Relaxed structures from a DFT study of Ruddlesden-Popper Sr2TiO4 with 1 Ba for Sr in 4 formula units; stress-free

They can include metastable forms, forms that only their symmetry keeps from distorting, and reference structures, such as a clean host or a free molecule. Many lattices were held, and may come from another functional. Learned potentials proposed many of the starting structures, and made any amorphous part.

A crystal, started in the Ruddlesden–Popper n = 1 structure (BaSr7Ti4O16), relaxed in PBEsol with the lattice free:
{"group": "P4mm", "cell": {"a": 5.497, "c": 12.593}, "sites": [["Ba", "1a", 0, 0, 0.8512], ["O", "1a", 0, 0, 0.3396], ["O", "1a", 0, 0, 0.6505], ["O", "1b", 0.5, 0.5, 0.3413], ["O", "1b", 0.5, 0.5, 0.6574], ["O", "2c", 0, 0.5, 0.1595], ["O", "2c", 0, 0.5, 0.8437], ["O", "4d", 0.2504, 0.2504, 0.4978], ["O", "4d", 0.2521, 0.2521, 0.0035], ["Sr", "1a", 0, 0, 0.1452], ["Sr", "1b", 0.5, 0.5, 0.1459], ["Sr", "1b", 0.5, 0.5, 0.8565], ["Sr", "2c", 0, 0.5, 0.3539], ["Sr", "2c", 0, 0.5, 0.6424], ["Ti", "1a", 0, 0, 0.4963], ["Ti", "1b", 0.5, 0.5, 0.4979], ["Ti", "2c", 0, 0.5, 0.0028]]}

A crystal, started in the Ruddlesden–Popper n = 1 structure (BaSr7Ti4O16), relaxed in r2SCAN+rVV10 with the lattice free:
{"group": "P4mm", "cell": {"a": 5.504, "c": 12.655}, "sites": [["Ba", "1a", 0, 0, 0.8504], ["O", "1a", 0, 0, 0.34], ["O", "1a", 0, 0, 0.6496], ["O", "1b", 0.5, 0.5, 0.3417], ["O", "1b", 0.5, 0.5, 0.657], ["O", "2c", 0, 0.5, 0.1592], ["O", "2c", 0, 0.5, 0.8441], ["O", "4d", 0.2505, 0.2505, 0.4977], ["O", "4d", 0.2522, 0.2522, 0.0037], ["Sr", "1a", 0, 0, 0.1455], ["Sr", "1b", 0.5, 0.5, 0.1462], ["Sr", "1b", 0.5, 0.5, 0.8564], ["Sr", "2c", 0, 0.5, 0.3537], ["Sr", "2c", 0, 0.5, 0.6426], ["Ti", "1a", 0, 0, 0.4963], ["Ti", "1b", 0.5, 0.5, 0.4977], ["Ti", "2c", 0, 0.5, 0.003]]}

A crystal, started in the Ruddlesden–Popper n = 1 structure (BaSr7Ti4O16), relaxed in LDA with the lattice free:
{"group": "P4mm", "cell": {"a": 5.444, "c": 12.473}, "sites": [["Ba", "1a", 0, 0, 0.8509], ["O", "1a", 0, 0, 0.3392], ["O", "1a", 0, 0, 0.6506], ["O", "1b", 0.5, 0.5, 0.341], ["O", "1b", 0.5, 0.5, 0.6578], ["O", "2c", 0, 0.5, 0.1599], ["O", "2c", 0, 0.5, 0.8433], ["O", "4d", 0.2504, 0.2504, 0.4978], ["O", "4d", 0.2522, 0.2522, 0.0035], ["Sr", "1a", 0, 0, 0.1451], ["Sr", "1b", 0.5, 0.5, 0.146], ["Sr", "1b", 0.5, 0.5, 0.8565], ["Sr", "2c", 0, 0.5, 0.3539], ["Sr", "2c", 0, 0.5, 0.6424], ["Ti", "1a", 0, 0, 0.4961], ["Ti", "1b", 0.5, 0.5, 0.498], ["Ti", "2c", 0, 0.5, 0.0028]]}
